Relaxed crystal structures

Ca4CdS5 (R3m), relaxed in HSE06:
{"group": "R3m", "cell": {"a": 4.387, "c": 53.94}, "sites": [["Ca", "3a", 0, 0, 0], ["Ca", "3a", 0, 0, 0.2049], ["Ca", "3a", 0, 0, 0.4016], ["Ca", "3a", 0, 0, 0.8033], ["Cd", "3a", 0, 0, 0.6019], ["S", "3a", 0, 0, 0.1544], ["S", "3a", 0, 0, 0.351], ["S", "3a", 0, 0, 0.5549], ["S", "3a", 0, 0, 0.7527], ["S", "3a", 0, 0, 0.9493]]}

Mg4HgSe5 (R3m), relaxed in HSE06:
{"group": "R3m", "cell": {"a": 4.249, "c": 51.83}, "sites": [["Mg", "3a", 0, 0, 0], ["Mg", "3a", 0, 0, 0.1976], ["Mg", "3a", 0, 0, 0.3991], ["Mg", "3a", 0, 0, 0.7983], ["Hg", "3a", 0, 0, 0.5977], ["Se", "3a", 0, 0, 0.1477], ["Se", "3a", 0, 0, 0.3493], ["Se", "3a", 0, 0, 0.5464], ["Se", "3a", 0, 0, 0.7485], ["Se", "3a", 0, 0, 0.9502]]}

Mg4CdSe5 (R3m), relaxed in HSE06:
{"group": "R3m", "cell": {"a": 4.24, "c": 51.866}, "sites": [["Mg", "3a", 0, 0, 0], ["Mg", "3a", 0, 0, 0.1977], ["Mg", "3a", 0, 0, 0.3992], ["Mg", "3a", 0, 0, 0.7984], ["Cd", "3a", 0, 0, 0.5982], ["Se", "3a", 0, 0, 0.148], ["Se", "3a", 0, 0, 0.3494], ["Se", "3a", 0, 0, 0.547], ["Se", "3a", 0, 0, 0.7487], ["Se", "3a", 0, 0, 0.9503]]}

CaS (F-43m), relaxed in HSE06:
{"group": "F-43m", "cell": {"a": 6.29}, "sites": [["Ca", "4a", 0, 0, 0], ["S", "4c", 0.25, 0.25, 0.25]]}

Mg4ZnS5 (R3m), relaxed in HSE06:
{"group": "R3m", "cell": {"a": 3.973, "c": 48.632}, "sites": [["Mg", "3a", 0, 0, 0], ["Mg", "3a", 0, 0, 0.2028], ["Mg", "3a", 0, 0, 0.4009], ["Mg", "3a", 0, 0, 0.8018], ["Zn", "3a", 0, 0, 0.6012], ["S", "3a", 0, 0, 0.1523], ["S", "3a", 0, 0, 0.3505], ["S", "3a", 0, 0, 0.5529], ["S", "3a", 0, 0, 0.7514], ["S", "3a", 0, 0, 0.9496]]}
